Relaxed structures from a DFT study of CH3Cl adsorbed on Al/Rh-terminated RhAl(110)

They can include metastable forms and reference structures, such as a clean host or a free molecule. Learned potentials proposed many of the starting structures, and made any amorphous part.

A slab (Al32CClH3Rh32), relaxed in rev-vdW-DF2 with the first 32 atoms held:
69
Lattice="10.3569 0 0 -3.4523 9.7646 0 0 0 25" pbc="T T F"
Rh 0.863 1.221 6
Al 3.452 1.221 6
Rh 6.042 1.221 6
Al 8.631 1.221 6
Al 0 3.662 6
Rh 2.589 3.662 6
Al 5.178 3.662 6
Rh 7.768 3.662 6
Rh -0.863 6.103 6
Al 1.726 6.103 6
Rh 4.315 6.103 6
Al 6.905 6.103 6
Al -1.726 8.544 6
Rh 0.863 8.544 6
Al 3.452 8.544 6
Rh 6.042 8.544 6
Al 0 0 8.114
Rh 2.589 0 8.114
Al 5.178 0 8.114
Rh 7.768 0 8.114
Rh -0.863 2.441 8.114
Al 1.726 2.441 8.114
Rh 4.315 2.441 8.114
Al 6.905 2.441 8.114
Al -1.726 4.882 8.114
Rh 0.863 4.882 8.114
Al 3.452 4.882 8.114
Rh 6.042 4.882 8.114
Rh -2.589 7.324 8.114
Al 0 7.324 8.114
Rh 2.589 7.324 8.114
Al 5.179 7.324 8.114
Rh 0.865 1.222 10.183
Al 3.453 1.222 10.246
Rh 6.064 1.203 10.2
Al 0.005 3.668 10.246
Rh 2.592 3.66 10.184
Al 5.177 3.661 10.246
Rh 7.77 3.664 10.182
Rh -0.865 6.105 10.184
Al 1.722 6.097 10.247
Rh 4.314 6.101 10.183
Al 6.906 6.104 10.246
Al -1.727 8.543 10.246
Rh 0.862 8.542 10.183
Rh 6.017 8.56 10.202
Al 8.633 1.223 10.268
Al 3.45 8.542 10.268
Rh 4.322 2.436 12.249
Rh 7.761 7.328 12.247
Rh 2.589 0 12.254
Rh -0.848 2.46 12.253
Rh 0.863 4.882 12.257
Rh 6.042 4.881 12.254
Rh 2.578 7.307 12.253
Al 0.029 0.009 12.393
Rh 7.765 0.002 12.358
Al 6.902 2.472 12.38
Al -1.719 4.898 12.449
Al 5.183 7.289 12.391
Al 1.692 9.758 12.395
Al 1.739 2.453 12.452
Al 3.445 4.866 12.452
Al -0.012 7.311 12.451
Cl 4.223 9.584 14.916
H 9.213 1.614 15.232
H 7.511 2.103 15.581
C 8.275 1.33 15.721
H 8.415 1.086 16.779

A slab (Al32CClH3Rh32), relaxed in rev-vdW-DF2 with the first 32 atoms held:
69
Lattice="10.3569 0 0 -3.4523 9.7646 0 0 0 25" pbc="T T F"
Rh 0.863 1.221 6
Al 3.452 1.221 6
Rh 6.042 1.221 6
Al 8.631 1.221 6
Al 0 3.662 6
Rh 2.589 3.662 6
Al 5.178 3.662 6
Rh 7.768 3.662 6
Rh -0.863 6.103 6
Al 1.726 6.103 6
Rh 4.315 6.103 6
Al 6.905 6.103 6
Al -1.726 8.544 6
Rh 0.863 8.544 6
Al 3.452 8.544 6
Rh 6.042 8.544 6
Al 0 0 8.114
Rh 2.589 0 8.114
Al 5.178 0 8.114
Rh 7.768 0 8.114
Rh -0.863 2.441 8.114
Al 1.726 2.441 8.114
Rh 4.315 2.441 8.114
Al 6.905 2.441 8.114
Al -1.726 4.882 8.114
Rh 0.863 4.882 8.114
Al 3.452 4.882 8.114
Rh 6.042 4.882 8.114
Rh -2.589 7.324 8.114
Al 0 7.324 8.114
Rh 2.589 7.324 8.114
Al 5.179 7.324 8.114
Rh 0.887 1.204 10.203
Rh 6.043 1.223 10.183
Al 8.632 1.222 10.246
Al -0.001 3.66 10.246
Rh 2.591 3.664 10.183
Al 5.182 3.668 10.247
Rh 7.77 3.659 10.184
Rh -0.865 6.1 10.181
Al 1.728 6.104 10.245
Rh 4.312 6.105 10.184
Al 6.9 6.097 10.246
Al 3.452 8.543 10.246
Rh 6.04 8.543 10.183
Rh 0.841 8.561 10.199
Al 3.455 1.223 10.268
Al -1.729 8.542 10.268
Rh -0.857 2.436 12.248
Rh 2.583 7.328 12.249
Rh 7.768 0 12.255
Rh 4.327 2.458 12.252
Rh 0.863 4.883 12.254
Rh 6.042 4.883 12.257
Rh 7.753 7.304 12.253
Al 5.212 0.007 12.395
Al 1.721 2.475 12.391
Al 8.624 4.866 12.45
Al 0.003 7.292 12.377
Rh -0.86 9.763 12.358
Al 6.876 9.755 12.396
Al 6.917 2.454 12.451
Al 3.459 4.899 12.452
Al 5.166 7.312 12.453
Cl 2.678 0.175 14.916
H -2.174 8.038 15.241
H -0.434 7.668 15.553
C -1.248 8.383 15.716
H -1.385 8.605 16.779

A slab (Al32CClH3Rh32), relaxed in rev-vdW-DF2 with the first 32 atoms held:
69
Lattice="10.3569 0 0 -3.4523 9.7646 0 0 0 25" pbc="T T F"
Rh 0.863 1.221 6
Al 3.452 1.221 6
Rh 6.042 1.221 6
Al 8.631 1.221 6
Al 0 3.662 6
Rh 2.589 3.662 6
Al 5.178 3.662 6
Rh 7.768 3.662 6
Rh -0.863 6.103 6
Al 1.726 6.103 6
Rh 4.315 6.103 6
Al 6.905 6.103 6
Al -1.726 8.544 6
Rh 0.863 8.544 6
Al 3.452 8.544 6
Rh 6.042 8.544 6
Al 0 0 8.114
Rh 2.589 0 8.114
Al 5.178 0 8.114
Rh 7.768 0 8.114
Rh -0.863 2.441 8.114
Al 1.726 2.441 8.114
Rh 4.315 2.441 8.114
Al 6.905 2.441 8.114
Al -1.726 4.882 8.114
Rh 0.863 4.882 8.114
Al 3.452 4.882 8.114
Rh 6.042 4.882 8.114
Rh -2.589 7.324 8.114
Al 0 7.324 8.114
Rh 2.589 7.324 8.114
Al 5.179 7.324 8.114
Rh 0.862 1.218 10.181
Rh 6.018 1.238 10.203
Al 8.63 1.219 10.246
Rh 2.613 3.646 10.2
Al 0 3.663 10.246
Rh 7.769 3.664 10.183
Rh -0.86 6.101 10.184
Al 1.725 6.102 10.246
Rh 4.317 6.105 10.183
Al 6.909 6.109 10.247
Al -1.73 8.537 10.246
Rh 0.862 8.542 10.183
Al 3.453 8.545 10.246
Rh 6.038 8.546 10.184
Al 3.451 1.218 10.268
Al 5.18 3.665 10.268
Rh 7.761 0.005 12.248
Rh 0.87 4.878 12.249
Rh -0.862 2.441 12.254
Rh 6.054 4.899 12.253
Rh -2.589 7.324 12.257
Rh 2.589 7.324 12.254
Rh -0.876 9.745 12.253
Al 1.696 2.434 12.378
Rh 4.312 2.444 12.358
Al 6.938 2.448 12.391
Al 3.448 4.917 12.395
Al 1.727 9.735 12.395
Al 6.892 9.752 12.449
Al -1.713 4.894 12.452
Al -0.007 7.308 12.453
Al 5.186 7.339 12.451
Cl 4.453 2.58 14.916
H 3.169 0.597 15.233
H 2.212 2.091 15.566
C 3.169 1.58 15.716
H 3.434 1.52 16.776

A slab (Al32CClH3Rh32), relaxed in rev-vdW-DF2 with the first 32 atoms held:
69
Lattice="10.3569 0 0 -3.4523 9.7646 0 0 0 25" pbc="T T F"
Rh 0.863 1.221 6
Al 3.452 1.221 6
Rh 6.042 1.221 6
Al 8.631 1.221 6
Al 0 3.662 6
Rh 2.589 3.662 6
Al 5.178 3.662 6
Rh 7.768 3.662 6
Rh -0.863 6.103 6
Al 1.726 6.103 6
Rh 4.315 6.103 6
Al 6.905 6.103 6
Al -1.726 8.544 6
Rh 0.863 8.544 6
Al 3.452 8.544 6
Rh 6.042 8.544 6
Al 0 0 8.114
Rh 2.589 0 8.114
Al 5.178 0 8.114
Rh 7.768 0 8.114
Rh -0.863 2.441 8.114
Al 1.726 2.441 8.114
Rh 4.315 2.441 8.114
Al 6.905 2.441 8.114
Al -1.726 4.882 8.114
Rh 0.863 4.882 8.114
Al 3.452 4.882 8.114
Rh 6.042 4.882 8.114
Rh -2.589 7.324 8.114
Al 0 7.324 8.114
Rh 2.589 7.324 8.114
Al 5.179 7.324 8.114
Rh 0.867 1.218 10.183
Al 3.453 1.22 10.246
Rh 6.043 1.224 10.192
Al 8.631 1.221 10.247
Al -0.001 3.662 10.246
Rh 2.586 3.664 10.184
Al 5.179 3.662 10.247
Rh 7.766 3.659 10.191
Rh -0.863 6.102 10.188
Rh 4.312 6.106 10.183
Al 6.906 6.103 10.245
Al -1.725 8.543 10.249
Rh 0.863 8.544 10.188
Al 3.451 8.544 10.245
Rh 6.044 8.541 10.183
Al 1.725 6.104 10.25
Rh -0.862 2.441 12.246
Rh 4.313 2.441 12.246
Rh 6.042 4.885 12.245
Rh 4.315 9.763 12.246
Rh 2.59 0 12.254
Rh 0.862 4.879 12.255
Rh -2.589 7.322 12.254
Rh 2.591 7.325 12.256
Al 0 -0.001 12.425
Al 5.181 0.001 12.437
Al 1.724 2.439 12.435
Al 3.452 4.884 12.427
Al 8.629 4.878 12.443
Al 0 7.322 12.441
Al 5.179 7.326 12.436
Al 6.908 2.441 12.527
H 7.787 0.377 15.269
Cl 6.75 2.513 15.337
H 8.96 1.691 15.651
C 7.965 1.283 15.861
H 7.812 1.109 16.93

A slab (Al32CClH3Rh32), relaxed in rev-vdW-DF2 with the first 32 atoms held:
69
Lattice="10.3569 0 0 -3.4523 9.7646 0 0 0 25" pbc="T T F"
Rh 0.863 1.221 6
Al 3.452 1.221 6
Rh 6.042 1.221 6
Al 8.631 1.221 6
Al 0 3.662 6
Rh 2.589 3.662 6
Al 5.178 3.662 6
Rh 7.768 3.662 6
Rh -0.863 6.103 6
Al 1.726 6.103 6
Rh 4.315 6.103 6
Al 6.905 6.103 6
Al -1.726 8.544 6
Rh 0.863 8.544 6
Al 3.452 8.544 6
Rh 6.042 8.544 6
Al 0 0 8.114
Rh 2.589 0 8.114
Al 5.178 0 8.114
Rh 7.768 0 8.114
Rh -0.863 2.441 8.114
Al 1.726 2.441 8.114
Rh 4.315 2.441 8.114
Al 6.905 2.441 8.114
Al -1.726 4.882 8.114
Rh 0.863 4.882 8.114
Al 3.452 4.882 8.114
Rh 6.042 4.882 8.114
Rh -2.589 7.324 8.114
Al 0 7.324 8.114
Rh 2.589 7.324 8.114
Al 5.179 7.324 8.114
Rh 0.86 1.223 10.184
Al 3.452 1.22 10.247
Rh 6.039 1.218 10.192
Al 8.63 1.221 10.245
Rh 2.586 3.664 10.184
Al 5.18 3.661 10.245
Rh 7.768 3.661 10.188
Rh -0.862 6.103 10.188
Al 1.725 6.103 10.246
Rh 4.319 6.1 10.182
Al 6.906 6.102 10.249
Al -1.725 8.543 10.245
Rh 0.865 8.547 10.192
Al 3.452 8.544 10.247
Rh 6.045 8.542 10.183
Al -0.001 3.663 10.25
Rh 2.587 0 12.245
Rh 7.769 0.001 12.246
Rh 4.315 2.443 12.245
Rh 2.59 7.322 12.246
Rh 9.493 2.438 12.256
Rh 0.865 4.884 12.256
Rh 6.042 4.881 12.254
Rh -2.587 7.324 12.254
Al 1.725 2.442 12.427
Al 6.904 2.437 12.44
Al -1.725 4.882 12.441
Al 3.454 4.885 12.436
Al 0.004 7.326 12.441
Al 5.179 7.323 12.424
Al 6.902 9.763 12.436
Al 1.729 9.763 12.528
Cl 5.037 0.105 15.329
H 3.908 9.375 15.417
H 2.891 7.89 15.483
C 3.021 8.91 15.861
H 3.045 8.94 16.954
